Relaxed crystal structures

CsMnIO6 (P312), relaxed in r2SCAN:
{"group": "P312", "cell": {"a": 5.039, "c": 6.855}, "sites": [["Cs", "1a", 0, 0, 0], ["Mn", "1d", "1/3", "2/3", 0.5], ["I", "1f", "2/3", "1/3", 0.5], ["O", "6l", 0.3823, 0.0018, 0.655]]}

MnO (F-43m), relaxed in r2SCAN:
{"group": "F-43m", "cell": {"a": 4.676}, "sites": [["Mn", "4a", 0, 0, 0], ["O", "4c", 0.25, 0.25, 0.25]]}
